Relaxed structures from a DFT study of a free-standing (111) film of 3 cation layers cut from polar orthorhombic (Pca21) ZrO2; polar axis c, with 4 × (O replaced by 2 F) on each face per 46 Å² cell

They can include metastable forms, forms that only their symmetry keeps from distorting, and reference structures, such as a clean host or a free molecule. Many lattices were held, and may come from another functional. Learned potentials proposed many of the starting structures, and made any amorphous part.

A film (16 F, 16 O and 12 Zr atoms), relaxed in r2SCAN+rVV10:
44
Lattice="7.1749 0 0 3.5716 6.3778 0 0 0 25" pbc="T T F"
F 3.449 4.595 7.008
F 5.912 1.785 7.739
F 8.311 3.222 8.198
F 5.795 4.559 8.305
O 8.813 5.74 8.747
F 0.786 0.29 8.783
O 3.642 2.561 8.896
Zr 3.471 4.666 8.874
Zr 5.177 1.314 9.429
Zr 1.877 1.85 9.611
Zr 7.318 4.661 9.614
F 6.854 2.539 10.009
O 3.326 0.287 10.163
O 9.196 3.817 10.42
F 4.9 4.548 10.521
F 6.465 0.076 10.793
O 4.749 2.029 11.53
O 1.526 1.607 11.588
O 7.159 4.522 11.756
Zr 3.517 0.506 12.398
Zr 8.838 3.5 12.579
Zr 5.332 3.739 12.594
O 3.399 4.478 12.742
Zr 7.197 0.292 12.756
O 5.405 5.849 12.904
O 6.944 2.398 13.345
O 8.747 6.11 13.275
O 2.957 2.054 13.631
O 5.206 3.803 14.733
O 7.288 0.276 14.816
O 8.578 3.813 14.889
F 6.846 6.026 15.047
F 5.008 1.463 15.107
Zr 6.923 2.503 15.46
Zr 3.37 2.856 15.532
Zr 8.984 5.806 15.568
F 1.728 1.583 16.113
Zr 5.13 5.672 16.176
O 3.352 4.698 16.379
F 6.425 3.954 16.814
F 6.557 1.19 16.94
F 3.933 2.206 17.223
F 8.09 5.855 17.237
F 5.251 6.055 17.992

A film (16 F, 16 O and 12 Zr atoms), relaxed in r2SCAN+rVV10:
44
Lattice="7.1749 0 0 3.5716 6.3778 0 0 0 24.9" pbc="T T F"
F 3.51 4.609 7.001
F 5.974 1.773 7.777
F 8.31 3.164 8.224
F 5.811 4.547 8.347
O 8.904 5.706 8.792
F 0.733 0.282 8.932
O 3.685 2.526 8.862
Zr 3.537 4.611 8.87
Zr 5.226 1.299 9.459
Zr 1.937 1.819 9.649
Zr 7.39 4.635 9.626
O 3.376 0.26 10.122
F 6.857 2.547 10.109
O 9.23 3.749 10.428
F 4.92 4.614 10.571
F 6.295 0.154 10.993
O 4.576 2.114 11.515
O 1.604 1.49 11.633
O 7.246 4.593 11.764
Zr 3.545 0.457 12.366
Zr 8.841 3.429 12.622
Zr 5.346 3.718 12.601
O 3.364 4.505 12.723
Zr 7.273 0.214 12.875
O 5.509 5.778 13.098
O 6.899 2.274 13.19
O 5.15 0.058 13.508
O 2.913 2.02 13.758
O 8.06 4.041 14.522
O 5.203 3.521 14.686
O 0.257 0.347 14.953
Zr 6.964 2.443 15.311
F 3.135 4.339 15.339
F 3.104 0.031 15.534
Zr 3.564 2.283 15.636
Zr 8.871 5.757 15.621
O 5.256 1.376 16.049
F 1.629 2.184 16.414
Zr 4.976 5.252 16.394
F 6.442 3.737 16.814
F 10.463 5.962 17.199
F 4.084 3.503 17.267
F 8.185 5.191 17.285
F 5.707 6.101 17.899

A film (16 F, 16 O and 12 Zr atoms), relaxed in r2SCAN+rVV10:
44
Lattice="7.1749 0 0 3.5716 6.3778 0 0 0 25.9" pbc="T T F"
F 3.52 4.667 6.982
F 5.938 1.765 7.728
F 8.284 3.181 8.207
F 5.77 4.55 8.374
O 3.659 2.549 8.812
O 8.906 5.692 8.802
F 0.668 0.301 8.914
Zr 3.53 4.613 8.852
Zr 5.201 1.311 9.421
Zr 1.915 1.806 9.588
Zr 7.367 4.658 9.643
O 3.356 0.292 10.024
F 6.818 2.568 10.085
O 9.179 3.699 10.435
F 4.875 4.682 10.606
F 6.174 0.191 11.016
O 4.5 2.153 11.459
O 1.603 1.37 11.577
O 7.219 4.733 11.762
Zr 3.5 0.517 12.347
Zr 8.849 3.35 12.535
Zr 5.317 3.704 12.616
O 3.27 4.608 12.707
Zr 7.184 0.336 12.867
O 6.907 2.397 12.977
O 5.496 5.826 13.381
O 5.089 0.272 13.576
O 2.933 2.099 13.681
F 8.161 4.278 14.316
O 5.037 3.604 14.659
O 7.166 0.074 14.876
Zr 8.842 5.865 15.523
Zr 5.159 5.472 15.588
O 3.309 0.155 15.67
F 1.416 2.21 15.655
Zr 3.638 2.286 15.705
F 3.151 4.402 16.123
O 5.456 1.401 16.373
F 7.98 4.368 16.869
Zr 7.129 2.393 17.055
F 5.59 3.955 17.075
F 0.763 0.345 17.206
F 3.022 2.295 17.543
F 7.2 2.362 18.918
